Relaxed structures: Pnnm NiSb2(010) on R-3m B(01-12)

4 cells of NiSb2(010) on 3 of B(01-12), with [100] along [01-1-1]; the film is strained by −2.6% and −4.6% in the plane and +2.8% along its normal. The learned potential PET-MAD placed the film on the substrate, for up to three pairs of terminations. DFT then relaxed up to 6 Å on each side of the interface, with the rest of the substrate held and the rest of the film rigid, and the same atoms of each slab alone.

The interface (180 B, 16 Ni and 32 Sb atoms), relaxed in r2SCAN+rVV10:
228
Lattice="0 5.0373 0 -14.688 0 0 0 0 43.2" pbc="T T F"
B -12.238 2.429 6.705
B -7.342 2.429 6.705
B -2.446 2.429 6.705
B -13.049 3.79 7.056
B -11.43 3.792 7.052
B -8.153 3.79 7.056
B -6.534 3.792 7.052
B -3.257 3.79 7.056
B -1.638 3.792 7.052
B -13.807 2.325 7.6
B -10.674 2.328 7.597
B -8.911 2.325 7.6
B -5.778 2.328 7.597
B -4.015 2.325 7.6
B -0.882 2.328 7.597
B -12.24 1.377 8.044
B -7.344 1.377 8.044
B -2.448 1.377 8.044
B -12.239 4.796 8.156
B -7.343 4.796 8.156
B -2.447 4.796 8.156
B -13.704 3.832 8.647
B -10.777 3.833 8.644
B -8.808 3.832 8.647
B -5.881 3.833 8.644
B -3.912 3.832 8.647
B -0.985 3.833 8.644
B -13.105 2.267 9.273
B -11.375 2.269 9.272
B -8.209 2.267 9.273
B -6.479 2.269 9.272
B -3.313 2.267 9.273
B -1.583 2.269 9.272
B -12.241 3.778 9.655
B -7.345 3.778 9.655
B -2.449 3.778 9.655
B -9.793 4.814 10.034
B -4.897 4.814 10.034
B -0.001 4.814 10.034
B -13.814 1.282 10.423
B -10.664 1.284 10.421
B -8.918 1.282 10.423
B -5.768 1.284 10.421
B -4.022 1.282 10.423
B -0.872 1.284 10.421
B -13.245 4.736 11.068
B -11.235 4.736 11.068
B -8.349 4.736 11.068
B -6.339 4.736 11.068
B -3.453 4.736 11.068
B -1.443 4.736 11.068
B -9.792 3.766 11.517
B -4.896 3.766 11.517
B 0 3.766 11.517
B -9.792 2.107 11.657
B -4.896 2.107 11.657
B 0 2.107 11.657
B -13.245 1.138 12.106
B -11.235 1.138 12.106
B -8.349 1.138 12.106
B -6.339 1.138 12.106
B -3.453 1.138 12.106
B -1.443 1.138 12.106
B -13.817 4.613 12.766
B -10.663 4.613 12.766
B -8.921 4.613 12.766
B -5.767 4.613 12.766
B -4.025 4.613 12.766
B -0.871 4.613 12.766
B -9.792 1.101 13.137
B -4.896 1.101 13.137
B 0 1.101 13.137
B -12.24 2.114 13.547
B -7.344 2.114 13.547
B -2.448 2.114 13.547
B -13.111 3.64 13.918
B -11.369 3.64 13.918
B -8.215 3.64 13.918
B -6.473 3.64 13.918
B -3.319 3.64 13.918
B -1.577 3.64 13.918
B -13.683 2.078 14.578
B -10.797 2.078 14.578
B -8.787 2.078 14.578
B -5.901 2.078 14.578
B -3.891 2.078 14.578
B -1.005 2.078 14.578
B -12.24 1.108 15.027
B -7.344 1.108 15.027
B -2.448 1.108 15.027
B -12.24 4.487 15.167
B -7.344 4.487 15.167
B -2.448 4.487 15.167
B -13.683 3.517 15.615
B -10.797 3.517 15.615
B -8.787 3.517 15.615
B -5.901 3.517 15.615
B -3.891 3.517 15.615
B -1.005 3.517 15.615
B -13.111 1.955 16.275
B -11.369 1.955 16.275
B -8.215 1.955 16.275
B -6.473 1.955 16.275
B -3.319 1.955 16.275
B -1.577 1.955 16.275
B -12.24 3.481 16.647
B -7.344 3.481 16.647
B -2.448 3.481 16.647
B -9.792 4.494 17.056
B -4.896 4.494 17.056
B 0 4.494 17.056
B -13.817 0.982 17.427
B -10.663 0.982 17.427
B -8.921 0.982 17.427
B -5.767 0.982 17.427
B -4.025 0.982 17.427
B -0.871 0.982 17.427
B -13.245 4.457 18.087
B -11.235 4.457 18.087
B -8.349 4.457 18.087
B -6.339 4.457 18.087
B -3.453 4.457 18.087
B -1.443 4.457 18.087
B -9.792 3.488 18.536
B -4.896 3.488 18.536
B 0 3.488 18.536
B -9.792 1.828 18.676
B -4.896 1.828 18.676
B 0 1.828 18.676
B -13.245 0.856 19.14
B -11.237 0.858 19.122
B -8.353 0.858 19.119
B -6.335 0.858 19.119
B -3.451 0.858 19.122
B -1.443 0.856 19.14
B -13.818 4.323 19.806
B -10.669 4.337 19.769
B -8.925 4.336 19.774
B -5.763 4.337 19.774
B -4.019 4.336 19.77
B -0.87 4.323 19.805
B -9.792 0.82 20.145
B -4.896 0.82 20.145
B 0 0.813 20.178
B -7.344 1.833 20.52
B -12.234 1.837 20.578
B -2.454 1.836 20.578
B -11.371 3.366 20.918
B -8.201 3.363 20.904
B -6.487 3.363 20.904
B -3.317 3.366 20.918
B -13.105 3.361 20.985
B -1.583 3.361 20.984
B -10.756 1.815 21.533
B -8.769 1.808 21.535
B -5.919 1.808 21.535
B -3.932 1.815 21.533
B -13.647 1.788 21.653
B -1.041 1.788 21.653
B -7.344 0.829 22.021
B -12.162 0.843 22.072
B -2.526 0.842 22.072
B -12.182 4.217 22.214
B -7.344 4.205 22.178
B -2.506 4.216 22.214
B -10.636 3.292 22.555
B -8.847 3.277 22.572
B -5.841 3.277 22.572
B -4.052 3.291 22.555
B -13.75 3.248 22.694
B -0.938 3.248 22.694
B -11.22 1.779 23.24
B -8.202 1.751 23.214
B -6.485 1.751 23.214
B -3.468 1.778 23.24
B -12.964 1.765 23.322
B -1.724 1.764 23.322
B -7.344 3.232 23.695
B -12.05 3.271 23.707
B -2.639 3.27 23.708
Sb -9.64 0.668 24.576
Sb -5.048 0.666 24.576
Sb -13.155 0.35 25.035
Sb -1.53 0.349 25.034
Ni -7.339 4.057 25.599
Ni -11.2 4.025 25.696
Ni -3.484 4.024 25.696
Ni 0.001 4.012 26.27
Sb -9.191 2.653 26.564
Sb -5.491 2.651 26.566
Sb -12.83 2.53 26.835
Sb -1.854 2.529 26.835
Sb -7.341 0.169 27.935
Sb -10.986 0.132 28.059
Sb -3.697 0.132 28.059
Sb -14.686 0.142 28.359
Ni -9.16 1.594 28.98
Ni -5.523 1.594 28.98
Ni -12.802 1.571 29.137
Ni -1.881 1.571 29.137
Sb -7.342 3.084 29.893
Sb -10.969 3.044 29.973
Sb -3.714 3.044 29.973
Sb -14.686 2.974 30.083
Sb -12.849 0.497 31.346
Sb -9.177 0.497 31.346
Sb -5.505 0.497 31.346
Sb -1.833 0.497 31.346
Ni -11.015 4.089 32.282
Ni -7.343 4.089 32.282
Ni -3.671 4.089 32.282
Ni 0.001 4.089 32.282
Sb -12.85 2.65 33.175
Sb -9.178 2.65 33.175
Sb -5.506 2.65 33.175
Sb -1.834 2.65 33.175
Sb -14.686 5.015 34.771
Sb -11.014 5.015 34.771
Sb -7.341 5.015 34.771
Sb -3.67 5.015 34.771
Ni -12.851 1.566 35.345
Ni -9.179 1.566 35.345
Ni -5.507 1.566 35.345
Ni -1.835 1.566 35.345
Sb -14.686 2.77 36.575
Sb -11.014 2.77 36.575
Sb -7.342 2.77 36.575
Sb -3.67 2.77 36.575

The strained slab of Pnnm NiSb2(010) alone (16 Ni and 32 Sb atoms), relaxed in r2SCAN+rVV10:
48
Lattice="0 5.0373 0 -14.688 0 0 0 0 25.6" pbc="T T F"
Sb -12.848 0.174 6.827
Sb -9.18 0.174 6.827
Sb -5.508 0.172 6.829
Sb -1.832 0.172 6.829
Ni -14.682 3.989 8.093
Ni -11.014 3.989 8.094
Ni -7.345 3.989 8.093
Ni -3.67 3.989 8.093
Sb -12.849 2.396 8.691
Sb -9.179 2.396 8.691
Sb -5.507 2.398 8.689
Sb -1.833 2.398 8.689
Sb -14.686 0.067 10.255
Sb -11.014 0.067 10.256
Sb -7.342 0.067 10.255
Sb -3.67 0.068 10.254
Ni -12.85 1.492 11.197
Ni -9.178 1.492 11.197
Ni -5.506 1.492 11.196
Ni -1.834 1.492 11.196
Sb -14.686 2.946 12.127
Sb -11.014 2.945 12.127
Sb -7.342 2.946 12.127
Sb -3.67 2.946 12.126
Sb -12.849 0.422 13.476
Sb -9.177 0.422 13.476
Sb -5.505 0.422 13.476
Sb -1.833 0.422 13.476
Ni -11.015 4.014 14.413
Ni -7.343 4.014 14.413
Ni -3.671 4.014 14.413
Ni 0.001 4.014 14.413
Sb -12.85 2.574 15.305
Sb -9.178 2.574 15.305
Sb -5.506 2.574 15.305
Sb -1.834 2.574 15.305
Sb -14.686 4.94 16.901
Sb -11.014 4.94 16.901
Sb -7.341 4.94 16.901
Sb -3.67 4.94 16.901
Ni -12.851 1.49 17.475
Ni -9.179 1.49 17.475
Ni -5.507 1.49 17.475
Ni -1.835 1.49 17.475
Sb -14.686 2.695 18.704
Sb -11.014 2.695 18.704
Sb -7.342 2.695 18.704
Sb -3.67 2.695 18.704
